Relaxed crystal structures

K2AgAs3Se6 (P21/c), relaxed in r2SCAN+rVV10:
{"group": "P2_1/c", "cell": {"a": 12.595, "b": 7.497, "c": 17.913, "beta": 127.84}, "sites": [["K", "4e", 0.0849, 0.1179, 0.24], ["K", "4e", 0.2819, 0.6331, 0.6135], ["Ag", "4e", 0.0277, 0.0078, 0.4273], ["As", "4e", 0.2814, 0.0921, 0.6574], ["As", "4e", 0.3329, 0.5593, 0.3693], ["As", "4e", 0.3858, 0.1707, 0.5061], ["Se", "4e", 0.089, 0.2231, 0.056], ["Se", "4e", 0.1517, 0.6923, 0.2281], ["Se", "4e", 0.2151, 0.0929, 0.9197], ["Se", "4e", 0.253, 0.5842, 0.9589], ["Se", "4e", 0.3835, 0.2095, 0.8142], ["Se", "4e", 0.4578, 0.2429, 0.664]]}

GeSiAs2Se2 (Pnna), relaxed in r2SCAN+rVV10:
{"group": "Pnna", "cell": {"a": 4.951, "b": 10.169, "c": 11.981}, "sites": [["Si", "4c", 0.25, 0, 0.2338], ["Ge", "4d", 0.7899, 0.25, 0.25], ["As", "8e", 0.5704, 0.0844, 0.367], ["Se", "8e", 0.0762, 0.151, 0.1136]]}

Ge3SiAs4Se4 (Pnn2), relaxed in r2SCAN+rVV10:
{"group": "Pnn2", "cell": {"a": 5.017, "b": 10.178, "c": 11.948}, "sites": [["Si", "2a", 0, 0, 0.234], ["Ge", "2b", 0, 0.5, 0.2659], ["Ge", "4c", 0.5423, 0.2489, 0.251], ["As", "4c", 0.3207, 0.0835, 0.3667], ["As", "4c", 0.3283, 0.4136, 0.1308], ["Se", "4c", 0.8278, 0.1514, 0.1142], ["Se", "4c", 0.8199, 0.3439, 0.3904]]}

As4Se4 (P21/c), relaxed in r2SCAN+rVV10:
{"group": "P2_1/n", "cell": {"a": 9.58, "b": 13.882, "c": 6.755, "beta": 106.69}, "sites": [["As", "4e", 0.113, 0.0179, 0.7561], ["As", "4e", 0.4272, 0.8606, 0.8627], ["As", "4e", 0.3248, 0.8691, 0.1751], ["As", "4e", 0.0362, 0.8389, 0.702], ["Se", "4e", 0.347, 0.0104, 0.6939], ["Se", "4e", 0.2122, 0.0245, 0.1232], ["Se", "4e", 0.242, 0.7683, 0.627], ["Se", "4e", 0.1019, 0.7818, 0.0491]]}

Ge7SiAs8Se8 (Fdd2), relaxed in r2SCAN+rVV10:
{"group": "Fdd2", "cell": {"a": 10.101, "b": 20.361, "c": 23.855}, "sites": [["Si", "8a", 0, 0, 0.117], ["Ge", "8a", 0, 0, 0.6179], ["Ge", "16b", -0.0002, 0.2514, 0.1331], ["Ge", "16b", 0.2697, 0.1246, 0.1248], ["Ge", "16b", 0.7737, 0.1249, 0.1263], ["As", "16b", 0.1584, 0.0424, 0.1832], ["As", "16b", 0.6663, 0.0421, 0.1853], ["As", "16b", 0.1631, 0.2077, 0.0656], ["As", "16b", 0.6654, 0.2064, 0.0658], ["Se", "16b", 0.9141, 0.0759, 0.0573], ["Se", "16b", 0.4104, 0.0779, 0.0554], ["Se", "16b", 0.4093, 0.1705, 0.195], ["Se", "16b", 0.9113, 0.1733, 0.1957]]}

GeAsSe (Pnna), relaxed in r2SCAN:
{"group": "Pnna", "cell": {"a": 5.096, "b": 10.255, "c": 12.423}, "sites": [["Ge", "4c", 0.25, 0, 0.233], ["Ge", "4d", 0.7965, 0.25, 0.25], ["As", "8e", 0.5789, 0.0848, 0.3625], ["Se", "8e", 0.0707, 0.1569, 0.115]]}

Ge7SiAs8Se8 (C2/c), relaxed in r2SCAN+rVV10:
{"group": "C2/c", "cell": {"a": 20.234, "b": 10.166, "c": 15.646, "beta": 130.29}, "sites": [["Si", "4e", 0, 0.4033, 0.25], ["Ge", "4e", 0, 0.897, 0.25], ["Ge", "8f", 0.2494, 0.8536, 0.2485], ["Ge", "8f", 0.1155, 0.1269, 0.2332], ["Ge", "8f", 0.1183, 0.6249, 0.2362], ["As", "8f", 0.1362, 0.2908, 0.3652], ["As", "8f", 0.1423, 0.7905, 0.3693], ["As", "8f", 0.2268, 0.9633, 0.3675], ["As", "8f", 0.2266, 0.4596, 0.3703], ["Se", "8f", 0.9774, 0.5323, 0.1133], ["Se", "8f", 0.9761, 0.0339, 0.109], ["Se", "8f", 0.1338, 0.2162, 0.1105], ["Se", "8f", 0.1326, 0.714, 0.1098]]}
